Relaxed surfaces of InScF6 (R-3)

Miller indices refer to the conventional cell with roughly a = 5.5 Å, c = 14.2 Å. A slab's termination, or an adsorbate's site, needn't be the most stable one. Unless it was free, the lattice is the bulk crystal's, which may come from another functional.

A (01-12) slab (18 F, 3 In and 3 Sc atoms), relaxed in r2SCAN:
24
Lattice="5.466 0 0 0 5.6989 0 0 0 26.6645" pbc="T T F"
F 2.14 2.748 7.538
F 4.44 1.632 8.938
F 4.026 4.464 8.897
Sc 2.799 2.841 9.252
In 0.034 0.01 9.54
F 1.701 1.156 9.755
F 1.246 4.098 9.765
F 3.268 2.95 11.325
F 4.794 0.121 11.445
F 1.094 1.859 12.905
F 1.572 4.755 12.883
Sc 0 0.228 13.332
In 2.733 3.078 13.332
F 3.894 1.4 13.781
F 4.372 4.296 13.76
F 0.672 0.335 15.219
F 2.198 3.205 15.339
F 4.22 2.058 16.899
F 3.765 4.999 16.91
In 5.432 0.447 17.124
Sc 2.667 3.314 17.413
F 1.026 4.523 17.726
F 1.44 1.691 17.768
F 3.326 3.407 19.127

A (11-26) slab (36 F, 6 In and 6 Sc atoms), relaxed in r2SCAN with the first 18 atoms held:
48
Lattice="7.8965 0 0 -3.7836 8.6784 0 0 0 24.976" pbc="T T F"
F 1.112 5.675 10.359
F 4.318 5.299 11.033
F 5.058 2.574 11.39
F 2.767 7.749 11.418
In -3.125 7.244 11.592
Sc 0.823 7.244 11.592
F 0.372 3.236 11.795
F -1.121 6.739 11.767
F 1.112 0.511 12.151
F 4.318 0.135 12.825
F 2.767 2.585 13.209
F 1.275 6.089 13.181
Sc 0.823 2.08 13.384
In 4.772 2.08 13.384
F 6.776 1.575 13.558
F 4.485 6.75 13.586
F 5.225 4.026 13.943
F 0.535 3.649 14.617
F 0.678 7.482 6.63
F 6.721 0.245 7.677
F 2.468 0.576 7.742
In 4.562 0.207 7.939
F 0.754 2.732 7.945
F 3.979 4.86 8.326
Sc 0.589 0.74 8.387
F 4.832 2.13 8.469
F -1.334 4.23 9.507
F -2.85 7.863 9.588
Sc 4.545 3.78 9.718
In 0.616 3.704 9.82
F 0.491 8.312 9.888
F -0.087 1.616 9.955
F 2.591 3.131 10.004
F -0.945 6.194 14.972
F 1.734 7.708 15.021
F 1.156 1.012 15.088
In 1.03 5.62 15.156
Sc 4.998 5.545 15.258
F 4.497 1.462 15.388
F 2.981 5.094 15.469
F 4.711 7.194 16.507
Sc 1.057 8.585 16.589
F 5.564 4.464 16.65
In 0.868 0.439 17.037
F 0.892 6.592 17.031
F 2.963 0.07 17.234
F 6.605 0.401 17.299
F 0.968 1.842 18.346

A (11-20) slab (24 F, 4 In and 4 Sc atoms), relaxed in r2SCAN with the first 12 atoms held:
32
Lattice="5.6989 0 0 0.4563 7.8833 0 0 0 25.34" pbc="T T F"
F 5.814 2.001 10.769
In 0 0 11.304
Sc 0.228 3.942 11.304
F 0.341 5.882 11.838
F 3.996 0.386 12.424
F 1.888 3.557 12.382
F 4.78 3.556 12.916
F 1.19 0.385 12.959
F 3.193 5.943 13.502
Sc 2.849 0 14.037
In 3.078 3.942 14.037
F 2.962 1.941 14.571
F 2.165 0.599 7.084
F 4.197 3.258 7.189
F 3.163 5.895 8.196
In 3.1 3.859 8.657
Sc 3.308 7.866 8.658
F 2.908 1.9 9.392
F 5.118 7.565 9.523
F 1.315 4.252 9.607
F 2.145 7.437 10.215
F 4.251 4.361 10.305
F 4.981 7.464 15.035
F 1.388 4.388 15.125
F 2.219 7.573 15.733
F 4.115 4.259 15.817
F 0.169 2.042 15.948
In 5.677 0.083 16.683
Sc 5.924 3.959 16.682
F 0.371 5.93 17.144
F 4.58 0.683 18.151
F 0.912 3.343 18.256

A (10-14) slab (24 F, 4 In and 4 Sc atoms), relaxed in r2SCAN with the first 12 atoms held:
32
Lattice="5.466 0 0 0 7.8965 0 0 0 25.7654" pbc="T T F"
F 3.267 1.779 11.46
In 2.733 3.784 11.46
F 2.199 5.788 11.461
Sc 2.733 7.732 11.46
F 1.078 3.331 12.626
F 4.345 7.28 12.583
F 1.655 0.124 13.139
F 3.854 4.07 13.182
F 4.932 1.675 14.306
Sc 0 3.619 14.305
F 0.534 5.563 14.304
In 0 7.567 14.305
F 1.035 0.495 7.13
F 4.741 4.193 7.054
In 0.006 0.089 8.708
Sc 5.457 4.003 8.72
F 0.496 5.969 8.806
F 4.875 2.075 8.93
F 1.75 3.531 9.636
F 3.73 7.49 9.695
F 4.362 4.38 10.341
F 1.092 0.351 10.449
F 1.641 3.103 15.317
F 3.837 6.97 15.424
F 4.469 3.861 16.07
F 0.983 7.82 16.129
F 3.324 1.379 16.835
F 2.237 5.382 16.959
Sc 2.742 7.348 17.046
In 2.727 3.365 17.057
F 1.698 2.96 18.636
F 3.458 7.157 18.711

A (01-12) slab (30 F, 5 In and 5 Sc atoms), relaxed in r2SCAN with the first 14 atoms held:
40
Lattice="5.466 0 0 0 5.6989 0 0 0 34.5477" pbc="T T F"
F 3.854 1.375 13.718
F 4.388 4.268 13.717
F 0.534 0.341 15.273
F 2.199 3.193 15.333
F 4.345 2.159 16.888
F 3.811 4.965 16.889
In 0 0.456 17.274
Sc 2.733 3.306 17.274
F 1.655 1.646 17.659
F 1.121 4.453 17.66
F 3.267 3.419 19.214
F 4.932 0.571 19.275
F 1.078 2.344 20.831
F 1.612 5.236 20.83
F 2.14 2.755 7.491
F 4.433 1.631 8.918
F 4.021 4.471 8.88
Sc 2.793 2.845 9.206
In 0.027 0.014 9.533
F 1.695 1.166 9.722
F 1.244 4.102 9.73
F 3.249 2.961 11.282
F 4.835 0.119 11.451
F 1.077 1.874 12.935
F 1.592 4.774 12.925
In 2.737 3.077 13.288
Sc 5.464 0.229 13.366
Sc 0.002 0.683 21.181
In 2.729 3.535 21.26
F 3.874 1.837 21.623
F 4.389 4.737 21.612
F 0.631 0.793 23.096
F 2.217 3.65 23.265
F 4.222 2.509 24.818
F 3.771 5.446 24.826
In 5.439 0.899 25.014
Sc 2.673 3.767 25.342
F 1.033 4.98 25.629
F 1.445 2.14 25.667
F 3.326 3.857 27.057
